Relaxed structures from a DFT study of MoF adsorbed on Si-terminated hexagonal MoSi2(10-11)

They can include metastable forms and reference structures, such as a clean host or a free molecule. Learned potentials proposed many of the starting structures, and made any amorphous part.

A slab (FMo19Si42), relaxed in rev-vdW-DF2 with the first 27 atoms held:
62
Lattice="10.3614 0 0 -1.1248 10.3002 0 0 0 22.5" pbc="T T F"
Si 4.466 0.665 6
Si 9.451 2.389 6.018
Si 7.545 4.098 6
Si 2.169 5.822 6.018
Si 0.262 7.532 6
Si 5.248 9.255 6.018
Si 1.502 1.751 6.596
Si 4.58 5.184 6.596
Si 7.659 8.617 6.596
Si 7.383 1.099 7.139
Mo 5.476 2.832 7.148
Si 0.1 4.532 7.139
Mo 8.555 6.265 7.148
Si 3.179 7.965 7.139
Mo 1.273 9.699 7.148
Mo 9.818 0.487 7.717
Mo 2.536 3.92 7.717
Mo 5.614 7.354 7.717
Si 3.408 1.566 8.296
Mo 8.417 3.292 8.287
Si 6.487 4.999 8.296
Mo 1.134 6.726 8.287
Si -0.796 8.433 8.296
Mo 4.213 10.159 8.287
Si 0.491 2.657 8.839
Si 3.57 6.09 8.839
Si 6.649 9.524 8.839
Si 1.387 0.373 9.381
Si 6.374 2.099 9.427
Si 4.472 3.804 9.383
Si 9.44 5.529 9.414
Si 7.548 7.233 9.366
Si 2.158 8.972 9.423
Si 8.783 1.47 10.095
Si 1.478 4.918 10.074
Si 4.555 8.33 10.062
Mo 2.339 2.567 10.498
Mo 5.43 5.983 10.475
Mo 8.502 9.413 10.494
Si 4.27 0.851 10.568
Si 7.324 4.231 10.574
Si 0.078 7.685 10.573
Mo 6.697 0.173 11.118
Mo 9.785 3.653 11.198
Mo 2.514 7.055 11.173
Mo 5.289 3.055 11.647
Mo 8.365 6.417 11.626
Mo 1.056 9.912 11.612
Si 3.366 4.694 11.818
Si 6.5 8.159 11.812
Si 0.292 1.257 11.886
Si 3.443 9.332 12.222
Si 0.461 5.876 12.279
Si 7.574 2.035 12.424
Si 3.214 1.737 12.83
Si 4.563 7.054 12.814
Si 9.427 8.542 12.825
Si 1.453 3.448 12.873
Si 5.903 5.169 12.891
Si 7.691 10.246 12.918
Mo 8.171 4.228 13.2
F 8.979 4.398 14.874

A slab (FMo19Si42), relaxed in rev-vdW-DF2 with the first 27 atoms held:
62
Lattice="10.3614 0 0 -1.1248 10.3002 0 0 0 22.5" pbc="T T F"
Si 4.466 0.665 6
Si 9.451 2.389 6.018
Si 7.545 4.098 6
Si 2.169 5.822 6.018
Si 0.262 7.532 6
Si 5.248 9.255 6.018
Si 1.502 1.751 6.596
Si 4.58 5.184 6.596
Si 7.659 8.617 6.596
Si 7.383 1.099 7.139
Mo 5.476 2.832 7.148
Si 0.1 4.532 7.139
Mo 8.555 6.265 7.148
Si 3.179 7.965 7.139
Mo 1.273 9.699 7.148
Mo 9.818 0.487 7.717
Mo 2.536 3.92 7.717
Mo 5.614 7.354 7.717
Si 3.408 1.566 8.296
Mo 8.417 3.292 8.287
Si 6.487 4.999 8.296
Mo 1.134 6.726 8.287
Si -0.796 8.433 8.296
Mo 4.213 10.159 8.287
Si 0.491 2.657 8.839
Si 3.57 6.09 8.839
Si 6.649 9.524 8.839
Si 1.384 0.372 9.37
Si 6.367 2.095 9.399
Si 4.471 3.813 9.378
Si 9.468 5.525 9.409
Si 7.558 7.222 9.38
Si 2.143 8.964 9.422
Si 8.777 1.475 10.07
Si 1.504 4.913 10.081
Si 4.53 8.342 10.078
Mo 2.338 2.553 10.483
Si 7.367 4.24 10.549
Mo 5.475 6.003 10.547
Mo 8.495 9.401 10.485
Si 4.247 0.806 10.556
Si 0.085 7.685 10.602
Mo 6.686 0.238 11.154
Mo 9.785 3.626 11.169
Mo 2.526 7.051 11.201
Mo 5.24 2.983 11.596
Si 6.465 8.262 11.649
Mo 1.045 9.906 11.605
Mo 8.358 6.461 11.668
Si 0.313 1.267 11.86
Si 3.339 4.646 11.853
Si 7.694 2.401 12.222
Si 0.394 5.823 12.248
Si 3.428 9.347 12.277
Si 8.761 0.014 12.846
Si 3.182 1.703 12.817
Si 9.389 8.621 12.847
Si 1.484 3.447 12.874
Si 6.139 4.787 12.89
Si 4.377 6.962 12.88
Mo 6.657 6.928 13.659
F 7.245 7.304 15.401

A slab (FMo19Si42), relaxed in rev-vdW-DF2 with the first 27 atoms held:
62
Lattice="10.3614 0 0 -1.1248 10.3002 0 0 0 22.5" pbc="T T F"
Si 4.466 0.665 6
Si 9.451 2.389 6.018
Si 7.545 4.098 6
Si 2.169 5.822 6.018
Si 0.262 7.532 6
Si 5.248 9.255 6.018
Si 1.502 1.751 6.596
Si 4.58 5.184 6.596
Si 7.659 8.617 6.596
Si 7.383 1.099 7.139
Mo 5.476 2.832 7.148
Si 0.1 4.532 7.139
Mo 8.555 6.265 7.148
Si 3.179 7.965 7.139
Mo 1.273 9.699 7.148
Mo 9.818 0.487 7.717
Mo 2.536 3.92 7.717
Mo 5.614 7.354 7.717
Si 3.408 1.566 8.296
Mo 8.417 3.292 8.287
Si 6.487 4.999 8.296
Mo 1.134 6.726 8.287
Si -0.796 8.433 8.296
Mo 4.213 10.159 8.287
Si 0.491 2.657 8.839
Si 3.57 6.09 8.839
Si 6.649 9.524 8.839
Si 1.394 0.372 9.369
Si 6.366 2.105 9.435
Si 4.466 3.809 9.372
Si 9.424 5.534 9.425
Si 7.549 7.243 9.377
Si 2.166 8.967 9.411
Si 8.774 1.494 10.119
Si 1.469 4.917 10.095
Si 4.575 8.338 10.071
Mo 2.32 2.559 10.5
Mo 5.438 5.99 10.459
Mo 8.502 9.437 10.483
Si 4.295 0.834 10.57
Si 7.353 4.253 10.612
Si 0.078 7.7 10.594
Mo 6.722 0.155 11.174
Mo 9.768 3.621 11.244
Mo 2.513 7.055 11.16
Mo 5.238 3.078 11.612
Mo 8.34 6.508 11.63
Mo 1.102 9.87 11.579
Si 3.34 4.694 11.846
Si 6.483 8.149 11.824
Si 0.431 1.208 11.882
Si 3.494 9.253 12.218
Si 0.397 5.856 12.252
Si 7.553 2.379 12.356
Si 3.291 1.673 12.782
Si 6.305 5.189 12.82
Si 4.522 6.825 12.802
Si 9.389 8.646 12.82
Si 8.775 0.152 12.866
Si 1.458 3.406 12.905
Mo 9.592 2.431 13.67
F 9.493 2.805 15.512

A slab (FMo19Si42), relaxed in rev-vdW-DF2 with the first 27 atoms held:
62
Lattice="10.3614 0 0 -1.1248 10.3002 0 0 0 22.5" pbc="T T F"
Si 4.466 0.665 6
Si 9.451 2.389 6.018
Si 7.545 4.098 6
Si 2.169 5.822 6.018
Si 0.262 7.532 6
Si 5.248 9.255 6.018
Si 1.502 1.751 6.596
Si 4.58 5.184 6.596
Si 7.659 8.617 6.596
Si 7.383 1.099 7.139
Mo 5.476 2.832 7.148
Si 0.1 4.532 7.139
Mo 8.555 6.265 7.148
Si 3.179 7.965 7.139
Mo 1.273 9.699 7.148
Mo 9.818 0.487 7.717
Mo 2.536 3.92 7.717
Mo 5.614 7.354 7.717
Si 3.408 1.566 8.296
Mo 8.417 3.292 8.287
Si 6.487 4.999 8.296
Mo 1.134 6.726 8.287
Si -0.796 8.433 8.296
Mo 4.213 10.159 8.287
Si 0.491 2.657 8.839
Si 3.57 6.09 8.839
Si 6.649 9.524 8.839
Si 1.4 0.355 9.38
Si 6.346 2.097 9.423
Si 4.463 3.806 9.371
Si 9.445 5.528 9.399
Si 7.55 7.247 9.378
Si 2.185 8.957 9.409
Si 8.733 1.475 10.078
Si 1.494 4.909 10.07
Si 4.583 8.346 10.082
Mo 2.337 2.534 10.484
Mo 5.417 5.986 10.483
Si 0.084 7.673 10.549
Mo 8.554 9.437 10.547
Si 4.288 0.819 10.602
Si 7.325 4.239 10.556
Mo 6.729 0.185 11.2
Mo 9.764 3.672 11.154
Mo 2.503 7.059 11.169
Si 0.306 1.395 11.648
Mo 5.248 3.039 11.606
Mo 8.32 6.417 11.595
Mo 1.074 9.894 11.668
Si 3.392 4.7 11.859
Si 6.418 8.079 11.855
Si 0.411 5.834 12.223
Si 3.472 9.257 12.247
Si 7.631 2.48 12.277
Si 3.23 1.753 12.846
Si 1.479 3.446 12.846
Si 6.261 5.137 12.817
Si 8.581 0.096 12.88
Si 4.562 6.879 12.874
Si 9.217 8.221 12.89
Mo 0.501 0.061 13.658
F 1.089 0.436 15.401
